Relaxed structures from a DFT study of gaseous C2F3Br; name: bromotrifluoroethylene

They can include metastable forms and fragments. An ion may have rearranged or come apart. Learned potentials proposed many of the starting structures.

The neutral form of the molecule with SMILES FC(F)=C(F)Br (1 Br, 2 C and 3 F atoms, singlet), relaxed in ωB97X-D3(BJ):
6
pbc="F F F"
F -0.751 -0.825 -1.464
C -0.524 -0.406 -0.237
F -1.433 -0.833 0.61
C 0.501 0.36 0.096
F 1.376 0.752 -0.83
Br 0.831 0.952 1.825

The cation of the molecule with SMILES FC(F)=C(F)Br (1 Br, 2 C and 3 F atoms, charge +1, doublet), relaxed in ωB97X-D3(BJ):
6
pbc="F F F"
F 1.451 -0.428 -0.866
C 0.738 0.066 0.058
F 1.356 0.635 1.006
C -0.671 -0.008 0.042
F -1.282 0.531 1.039
Br -1.592 -0.796 -1.278

The anion of the molecule with SMILES FC(F)=C(F)Br (1 Br, 2 C and 3 F atoms, charge -1, doublet), relaxed in ωB97X-D3(BJ):
6
pbc="F F F"
F -1.988 -0.199 -0.044
C -0.662 -0.38 0.175
F -0.5 -1.485 0.911
C 0.321 0.386 -0.251
F -0.01 1.474 -0.988
Br 2.838 0.203 0.197

The neutral form of the molecule with SMILES F[C]=C(F)Br (1 Br, 2 C and 2 F atoms, doublet), relaxed in ωB97X-D3(BJ):
5
pbc="F F F"
F 1.87 0.511 -0.079
C 0.931 -0.382 0.007
C -0.374 -0.246 0.026
F -1.187 -1.294 0.117
Br -1.239 1.411 -0.071

The cation of the molecule with SMILES F[C]=C(F)Br (1 Br, 2 C and 2 F atoms, charge +1, singlet), relaxed in ωB97X-D3(BJ):
5
pbc="F F F"
F 1.855 0.477 -0.094
C 0.633 0.193 -0.033
C -0.408 -0.52 0.035
F -1.115 -1.557 0.1
Br -0.964 1.407 -0.008

The anion of the molecule with SMILES F[C]=C(F)Br (1 Br, 2 C and 2 F atoms, charge -1, singlet), relaxed in ωB97X-D3(BJ):
5
pbc="F F F"
F 1.763 0.606 -0.049
C 0.987 -0.562 0.034
C -0.311 -0.278 0.02
F -1.284 -1.23 0.092
Br -1.155 1.465 -0.096

The neutral form of the molecule with SMILES FC(F)=[C]Br (1 Br, 2 C and 2 F atoms, doublet), relaxed in ωB97X-D3(BJ):
5
pbc="F F F"
F -0.828 1.16 -0.461
C -0.535 -0.057 -0.026
F -1.637 -0.769 0.121
C 0.666 -0.505 0.227
Br 2.334 0.172 0.139

The cation of the molecule with SMILES FC(F)=[C]Br (1 Br, 2 C and 2 F atoms, charge +1, singlet), relaxed in ωB97X-D3(BJ):
5
pbc="F F F"
F -1.08 1.044 -0.748
C -0.588 0.059 -0.087
F -1.426 -0.795 0.379
C 0.712 -0.068 0.107
Br 2.381 -0.24 0.348

The anion of the molecule with SMILES FC(F)=[C]Br (1 Br, 2 C and 2 F atoms, charge -1, singlet), relaxed in ωB97X-D3(BJ):
5
pbc="F F F"
F -0.875 0.919 -0.638
C -0.432 -0.181 0.038
F -1.558 -0.914 0.283
C 0.763 -0.582 0.433
Br 2.102 0.758 -0.117
